Relaxed surfaces of CsYZnTe3 (Cmcm)

Miller indices refer to the conventional cell with roughly a = 4.3 Å, b = 16.4 Å, c = 11.5 Å. A slab's termination, or an adsorbate's site, needn't be the most stable one. Unless it was free, the lattice is the bulk crystal's, which may come from another functional.

A (010) slab (8 Cs, 24 Te, 8 Y and 8 Zn atoms), relaxed in r2SCAN+rVV10:
48
Lattice="8.6405 0 0 0 11.4554 0 0 0 32.8777" pbc="T T F"
Cs 8.596 8.592 8.158
Cs 2.209 2.864 8.43
Te 2.182 6.367 10.101
Te 6.453 6.359 10.122
Te 2.182 10.816 10.101
Te 6.453 10.824 10.122
Te 4.391 2.864 11.226
Te 8.582 2.864 11.197
Zn 2.193 8.592 11.513
Zn 6.436 8.592 11.481
Y 4.33 0.006 12.222
Y 8.63 0.002 12.19
Y 4.33 5.721 12.222
Y 8.63 5.726 12.19
Zn 2.155 2.864 12.831
Zn 6.496 2.864 12.946
Te 0.005 8.592 13.164
Te 4.313 8.592 13.203
Te 6.489 0.634 14.315
Te 2.152 0.659 14.273
Te 2.152 5.069 14.273
Te 6.489 5.094 14.315
Cs 2.143 8.592 16.321
Cs 6.496 8.592 16.331
Cs 4.305 2.864 16.547
Cs 0.017 2.864 16.557
Te 0.008 6.387 18.605
Te 4.312 6.362 18.562
Te 0.008 10.797 18.605
Te 4.312 10.822 18.562
Te 2.155 2.864 19.713
Te 6.487 2.864 19.674
Zn 4.305 8.592 19.932
Zn 0.005 8.592 20.047
Y 2.171 5.729 20.688
Y 6.471 5.734 20.656
Y 6.471 11.449 20.656
Y 2.171 11.454 20.688
Zn 4.365 2.864 21.396
Zn 8.608 2.864 21.365
Te 2.218 8.592 21.68
Te 6.41 8.592 21.652
Te 4.347 0.631 22.756
Te 8.618 0.64 22.777
Te 4.347 5.097 22.756
Te 8.618 5.088 22.777
Cs 8.591 8.592 24.448
Cs 2.205 2.864 24.72

A (010) slab (4 Cs, 12 Te, 4 Y and 4 Zn atoms), relaxed in r2SCAN+rVV10:
24
Lattice="4.3203 0 0 0 11.4554 0 0 0 32.8777" pbc="T T F"
Cs 0 8.592 8.224
Te 2.16 6.362 10.143
Te 2.16 10.821 10.143
Te 0 2.864 11.104
Zn 2.16 8.592 11.556
Y 0 0.053 12.233
Y 0 5.675 12.233
Zn 2.16 2.864 12.77
Te 0 8.592 13.197
Te 2.16 0.681 14.286
Te 2.16 5.046 14.286
Cs 2.16 8.592 16.321
Cs 0 2.864 16.556
Te 0 6.409 18.591
Te 0 10.774 18.591
Te 2.16 2.864 19.68
Zn 0 8.592 20.108
Y 2.16 5.78 20.645
Y 2.16 11.403 20.645
Zn 0 2.864 21.322
Te 2.16 8.592 21.774
Te 0 0.634 22.735
Te 0 5.094 22.735
Cs 2.16 2.864 24.654

A (130) slab (8 Cs, 24 Te, 8 Y and 8 Zn atoms), relaxed in r2SCAN+rVV10:
48
Lattice="10.4193 0 0 0 11.4554 0 0 0 29.0757" pbc="T T F"
Cs 0.579 8.592 8.374
Zn 6.935 8.592 8.52
Te 7.966 6.302 8.626
Te 7.966 10.881 8.626
Te 4.298 8.592 8.845
Y 5.214 5.766 9.681
Y 5.214 11.417 9.681
Te 2.232 0.603 9.809
Te 5.812 2.864 9.793
Cs 9.597 2.864 9.829
Te 2.232 5.125 9.809
Zn 3.276 2.864 10.642
Zn 4.253 8.592 11.582
Cs 8.416 8.592 11.952
Te 1.638 8.592 12.204
Te 5.385 6.413 12.555
Te 5.385 10.77 12.555
Y 2.359 0.016 12.84
Y 2.359 5.712 12.84
Te 9.833 0.654 13.221
Te 9.833 5.073 13.221
Te 3.146 2.864 13.449
Cs 6.829 2.864 13.427
Zn 0.513 2.864 14.117
Zn 1.516 8.592 14.959
Cs 5.619 8.592 15.649
Te 9.302 8.592 15.626
Te 2.615 6.382 15.855
Te 2.615 10.801 15.855
Y 10.089 5.744 16.236
Y 10.089 11.439 16.236
Te 7.063 0.685 16.52
Te 7.063 5.043 16.52
Te 0.392 2.864 16.872
Cs 4.032 2.864 17.124
Zn 8.196 2.864 17.494
Zn 9.173 8.592 18.434
Cs 2.852 8.592 19.247
Te 10.217 6.33 19.267
Te 6.637 8.592 19.283
Te 10.217 10.853 19.267
Y 7.235 0.038 19.395
Y 7.235 5.689 19.395
Te 8.151 2.864 20.23
Te 4.483 0.574 20.45
Te 4.483 5.153 20.45
Zn 5.514 2.864 20.555
Cs 1.45 2.864 20.702

A (011) slab (6 Cs, 18 Te, 6 Y and 6 Zn atoms), relaxed in r2SCAN+rVV10:
36
Lattice="4.3203 0 0 0 19.9372 0 0 0 31.216" pbc="T T F"
Zn 0 4.326 8.399
Te 2.16 5.716 8.58
Te 0 1.884 9.075
Te 2.16 11.208 10.132
Y 2.16 3.308 10.743
Cs 0 8.104 10.758
Cs 0 18.302 10.843
Y 0 13.287 10.881
Te 2.16 15.319 11.009
Te 0 4.661 12.479
Te 2.16 0.895 12.65
Zn 2.16 11.106 12.757
Zn 0 2.266 13.576
Te 0 12.484 13.747
Te 2.16 8.728 13.878
Te 0 17.949 15.001
Y 2.16 0.096 15.608
Cs 2.16 5.191 15.63
Y 0 10.064 15.608
Cs 2.16 14.937 15.586
Te 0 2.179 16.215
Te 2.16 11.4 17.338
Te 0 7.644 17.469
Zn 0 17.862 17.64
Zn 2.16 9.022 18.459
Te 2.16 19.233 18.566
Te 0 15.467 18.737
Te 2.16 4.809 20.207
Y 0 6.842 20.335
Cs 0 1.826 20.373
Cs 0 12.024 20.458
Y 2.16 16.82 20.473
Te 2.16 8.921 21.084
Te 0 18.244 22.141
Te 2.16 14.412 22.636
Zn 0 15.802 22.817

A (001) slab (4 Cs, 12 Te, 4 Y and 4 Zn atoms), relaxed in r2SCAN+rVV10 with the first 6 atoms held:
24
Lattice="4.3203 0 0 0 16.3176 0 0 0 27.8354" pbc="T T F"
Te 0 0.982 13.918
Cs 2.16 3.989 13.918
Zn 0 7.487 13.918
Te 2.16 9.14 13.918
Cs 0 12.148 13.918
Zn 2.16 15.645 13.918
Te 2.16 7.417 7.814
Cs 0 4.275 8.437
Zn 0 8.667 8.465
Te 2.16 1.774 10.024
Te 0 10.367 10.338
Y 2.16 8.279 10.962
Y 0 0.029 11.097
Te 0 6.179 11.637
Te 2.16 14.24 11.679
Te 0 6.081 16.156
Te 2.16 14.338 16.199
Y 2.16 8.188 16.738
Y 0 0.12 16.874
Te 2.16 2.208 17.497
Te 0 9.933 17.812
Zn 2.16 0.508 19.37
Cs 2.16 12.434 19.398
Te 0 15.575 20.022

A (010) slab (12 Cs, 36 Te, 12 Y and 12 Zn atoms), relaxed in r2SCAN+rVV10 with the first 28 atoms held:
72
Lattice="8.6405 0 0 0 11.4554 0 0 0 41.0365" pbc="T T F"
Cs 2.16 8.592 16.349
Cs 6.48 8.592 16.349
Cs 0 2.864 16.529
Cs 4.32 2.864 16.529
Te 0 6.356 18.457
Te 4.32 6.356 18.457
Te 0 10.827 18.457
Te 4.32 10.827 18.457
Te 2.16 2.864 19.537
Te 6.48 2.864 19.537
Zn 0 8.592 19.846
Zn 4.32 8.592 19.846
Y 2.16 0 20.518
Y 6.48 0 20.518
Y 2.16 5.728 20.518
Y 6.48 5.728 20.518
Zn 0 2.864 21.19
Zn 4.32 2.864 21.19
Te 2.16 8.592 21.5
Te 6.48 8.592 21.5
Te 0 0.628 22.579
Te 4.32 0.628 22.579
Te 0 5.1 22.579
Te 4.32 5.1 22.579
Cs 0 8.592 24.508
Cs 4.32 8.592 24.508
Cs 2.16 2.864 24.688
Cs 6.48 2.864 24.688
Cs 8.594 8.592 8.168
Cs 2.206 2.864 8.443
Te 2.181 6.369 10.107
Te 6.454 6.36 10.131
Te 2.181 10.814 10.107
Te 6.454 10.823 10.131
Te 4.39 2.864 11.233
Te 8.582 2.864 11.208
Zn 2.19 8.592 11.523
Zn 6.44 8.592 11.495
Y 4.328 0.005 12.227
Y 8.631 0 12.198
Y 4.328 5.723 12.227
Y 8.631 5.728 12.198
Zn 2.157 2.864 12.84
Zn 6.494 2.864 12.951
Te 0.007 8.592 13.181
Te 4.311 8.592 13.212
Te 6.488 0.63 14.318
Te 2.153 0.658 14.28
Te 2.153 5.07 14.28
Te 6.488 5.097 14.318
Te 6.473 6.358 26.719
Te 6.473 10.825 26.719
Te 2.168 6.385 26.756
Te 2.168 10.798 26.756
Te 0.009 2.864 27.824
Te 4.313 2.864 27.856
Zn 6.467 8.592 28.086
Zn 2.164 8.592 28.196
Y 4.33 0 28.838
Y 4.33 5.727 28.838
Y 8.633 5.733 28.81
Y 8.633 11.451 28.81
Zn 2.131 2.864 29.514
Zn 6.521 2.864 29.542
Te 4.379 8.592 29.829
Te 8.571 8.592 29.804
Te 2.14 0.641 30.929
Te 6.507 0.633 30.906
Te 2.14 5.087 30.929
Te 6.507 5.095 30.906
Cs 2.114 8.592 32.593
Cs 4.367 2.864 32.868
